Relaxed structures from a DFT study of the aqueous cleavage of the In-O bond of In(OH)F(H2O)-OIn(OH)2(H2O) (a cluster model of In2O3) by HF2⁻; 3 further explicit waters

They can include metastable forms and fragments. Learned potentials proposed many of the starting structures.

The reactants' complex (3 F, 14 H, 2 In and 9 O atoms, charge -1, singlet), relaxed in B3LYP-D4 in a continuum of water:
28
pbc="F F F"
O -1.726 -0.303 2.193
In -0.782 -1.725 0.994
O 1.111 -1.502 2.222
O -0.78 -3.759 1.232
O 0.338 -0.784 -0.547
In -0.052 1.335 -0.962
O -0.36 1.723 1.246
O -2.029 0.77 -1.447
F -0.263 3.345 -1.422
F 1.974 0.847 2.043
F 3.187 0.539 -2.389
O 2.11 1.693 -0.41
O 0.817 0.878 -3.004
O -2.525 -1.524 -0.455
H -2.673 -0.278 1.989
H 0.993 -1.713 3.162
H 1.482 -0.55 2.18
H -1.58 -4.132 0.832
H -0.99 1.029 1.627
H -2.666 1.455 -1.195
H 2.675 1.202 -1.089
H 1.29 -0.924 -0.425
H 0.513 1.489 1.673
H 2.251 1.304 0.497
H 1.829 0.721 -2.859
H 0.74 1.627 -3.616
H -2.39 -0.592 -0.892
H -2.493 -2.17 -1.178

The products' complex (3 F, 14 H, 2 In and 9 O atoms, charge -1, singlet), relaxed in B3LYP-D4 in a continuum of water:
28
pbc="F F F"
O -0.91 -3.349 1.52
In -0.439 -1.423 0.961
O -1.426 -1.361 -1.131
O -1.797 0.072 1.514
O 1.413 -1.367 0.005
In 0.322 1.945 -1.091
O -0.553 2.257 0.934
O -1.514 1.145 -1.677
F 0.688 3.923 -1.414
F 1.488 1.675 2.433
F 1.264 1.239 -2.831
O 2.022 1.099 -0.024
O 0.866 -1.432 -2.886
O 0.678 -0.696 2.824
H -1.727 -3.345 2.042
H -2.314 -1.753 -1.153
H -1.598 1.224 -2.64
H -2.59 -0.005 0.962
H -1.122 1.434 1.149
H -1.534 -0.366 -1.371
H 1.854 0.074 -0.018
H 1.312 -1.559 -0.948
H 0.192 2.184 1.596
H 1.954 1.355 0.944
H -0.025 -1.526 -2.499
H 1.014 -0.458 -2.918
H 1.459 -1.239 3.013
H 1.022 0.253 2.704

An intermediate (3 F, 14 H, 2 In and 9 O atoms, charge -1, singlet), relaxed in B3LYP-D4 in a continuum of water:
28
pbc="F F F"
O -0.537 -4.239 0.921
In -0.624 -2.206 0.685
O -2.135 -2.285 -1.006
O -1.918 -0.885 1.647
O 0.612 -1.224 -0.735
In 0.049 0.796 -1.385
O -1.838 0.041 -1.994
O -0.691 1.256 0.73
F -0.343 2.83 -1.818
F 1.565 0.794 1.981
F 1.022 0.544 -3.208
O 2.061 1.391 -0.474
O 1.829 4.07 -1.016
O 1.004 -1.656 2.181
H 0.182 -4.46 1.532
H -1.909 -2.932 -1.692
H -1.282 0.511 1.066
H -2.819 -1.012 1.313
H -2.069 -1.348 -1.453
H 0.112 1.184 1.317
H 2.003 1.188 0.506
H 1.543 -1.243 -0.464
H -2.555 0.636 -1.728
H 2.157 2.373 -0.554
H 0.947 3.75 -1.337
H 1.635 4.627 -0.248
H 1.244 -0.666 2.132
H 0.755 -1.834 3.101
